Relaxed surfaces of Na14Cd3Sb4O20 (P1)

Miller indices refer to the conventional cell with roughly a = 11.4 Å, b = 8.6 Å, c = 7.2 Å, alpha = 114.9°, beta = 51.7°, gamma = 109.1°. A slab's termination, or an adsorbate's site, needn't be the most stable one. Unless it was free, the lattice is the bulk crystal's, which may come from another functional.

A (010) slab (6 Cd, 28 Na, 40 O and 8 Sb atoms), relaxed in r2SCAN with the first 33 atoms held:
82
Lattice="7.2198 0 0 0.2226 8.9759 0 0 0 29.8274" pbc="T T F"
Na 0.958 5.758 11.896
Na 4.447 1.191 12.037
O 6.771 0.551 12.499
O 3.289 5.043 12.479
Sb 5.205 4.496 12.734
Sb 1.442 0.009 12.788
O 7.083 3.927 13.084
O 3.538 8.414 13.156
O 4.555 2.855 13.645
Na 2.187 3.225 13.597
Na 5.9 7.779 13.551
O 1.046 7.341 13.732
Cd 6.527 1.977 14.329
O 5.287 5.69 14.334
Cd 3.141 6.417 14.312
O 1.445 1.139 14.459
Na 0.394 5.444 14.667
Na 3.551 0.534 15.16
O 2.185 4.599 15.712
O 5.732 0.095 15.771
Na 4.103 3.471 15.822
Cd 0.868 8.307 15.914
Na 5.939 4.953 16.299
O 2.867 7.367 16.433
O 6.346 2.833 16.519
Na 1.455 2.5 16.707
Na 5.096 7.251 16.847
O 0.36 6.273 17.019
O 3.832 1.668 17.132
Sb 2.255 5.68 17.375
Sb 5.715 1.213 17.456
O 4.164 5.192 17.655
O 0.394 0.664 17.767
Na 0.316 8.428 7.635
Na 3.728 3.902 7.696
O 5.845 3.792 8.105
O 2.454 8.273 8.12
Na 0.68 2.988 8.3
Cd 4.425 7.51 8.383
O 6.424 6.759 8.667
O 2.789 2.221 8.787
Na 5.16 1.872 9.177
Na 1.658 6.373 9.166
O 0.27 0.982 9.282
O 3.961 5.539 9.296
Sb 5.909 5.013 9.614
Sb 2.174 0.597 9.678
O 0.584 4.589 9.952
O 4.075 0.035 10.054
Na 2.866 3.773 10.548
Na 6.615 8.274 10.546
O 5.221 3.527 10.915
O 1.717 8.004 10.959
Na 0.074 2.534 11.216
Na 3.786 7.008 11.294
O 5.852 6.022 11.468
O 2.114 1.526 11.556
Na 2.951 8.942 18.21
Na 6.541 4.173 18.518
O 1.621 4.172 18.651
O 5.292 8.617 18.71
Na 3.673 3.174 18.908
Na 7.362 7.634 18.908
O 2.209 6.662 19.241
O 5.707 2.151 19.325
Na 4.566 6.328 19.675
Na 0.814 1.774 19.795
O 3.121 1.07 20.198
O 6.866 5.558 20.243
Sb 1.588 5.143 20.508
Sb 5.031 0.603 20.568
O 6.918 0.077 20.855
O 3.492 4.701 20.931
Na 2.252 8.339 21.127
O 1.093 3.452 21.405
Na 6.068 3.605 21.415
O 4.712 7.859 21.512
Cd 3.009 2.652 21.842
Cd 6.737 7.147 21.859
O 4.924 1.816 22.121
O 1.513 6.395 22.076
Na 3.633 6.23 22.632

A (1-10) slab (6 Cd, 28 Na, 40 O and 8 Sb atoms), relaxed in r2SCAN with the first 32 atoms held:
82
Lattice="7.2198 0 0 -3.3739 11.4058 0 0 0 26.6808" pbc="T T F"
O 1.181 9.219 11.078
Na -1.186 9.523 11.294
O 3.709 10.387 11.394
Sb 1.831 11.042 11.524
O 5.854 1.614 11.643
O 3.289 0.21 11.709
Na 0.958 1.131 11.767
Na 3.78 2.511 12.135
Na -0.658 3.966 12.5
O 1.696 3.43 12.609
O 4.24 4.81 12.613
Sb 2.341 5.424 12.758
O 0.458 5.978 12.829
Na -1.919 6.878 13.083
Na 0.729 8.191 13.093
O 2.972 7.249 13.171
O 1.913 10.83 13.509
Na -2.98 10.423 13.586
O -1.189 9.094 13.779
Cd -0.233 11.379 13.987
O 1.046 1.045 14.19
Na 5.9 1.489 14.354
O 3.538 2.224 14.496
Na 2.565 8.954 14.451
Sb 1.665 2.893 14.614
O -0.227 3.486 14.77
O 2.341 4.843 14.768
Na 4.669 4.27 14.866
Na 0.26 5.83 15.161
O -1.787 6.796 15.608
Na 3.146 6.879 15.577
O 0.79 8.208 15.608
Na 0.702 2.275 7.227
Na 3.792 3.785 7.565
O 1.587 4.288 7.6
O 5.809 2.715 7.714
Cd -0.427 4.898 7.91
Na 2.314 6.412 8.032
O 4.765 5.949 8.154
O -0.03 7.16 8.413
O 3.457 8.338 8.677
Sb -1.864 7.78 8.761
Na 1.021 9.263 8.754
O -1.273 9.626 8.818
Na 3.916 10.66 9.061
Na 2.865 0.67 9.447
O 0.535 1.533 9.444
O 5.177 0.199 9.537
Sb 5.875 2.183 9.604
O 3.972 2.817 9.806
Na 1.651 3.604 9.855
O -0.71 4.028 10.176
Cd 4.472 5.024 10.312
Na 0.186 6.303 10.577
O -1.924 7.354 10.688
O 2.376 5.75 10.798
Cd 3.094 8.085 10.944
Sb -1.1 8.804 15.71
O 4.212 9.391 15.901
O -0.512 10.647 16.232
Na 1.711 10.289 16.299
Cd 0.853 0.249 16.376
O 5.927 0.972 16.75
Na 3.758 1.704 16.71
O 1.672 2.611 16.654
Cd -0.449 3.281 17.084
O 4.79 4.399 17.32
Na 2.416 4.746 17.302
Sb -1.8 6.279 17.505
O 0.012 5.611 17.74
O -1.143 8.197 17.756
O 3.601 6.755 17.976
Na 1.167 7.735 17.988
Na 3.942 9.062 18.285
O 1.88 10.113 18.61
Na -0.42 10.483 18.63
Sb 5.911 0.543 18.673
O -2.797 11.262 18.654
O 4.069 1.23 19.011
Na 1.695 1.756 19.077
O -0.544 2.277 19.214
Na 4.795 3.356 19.429
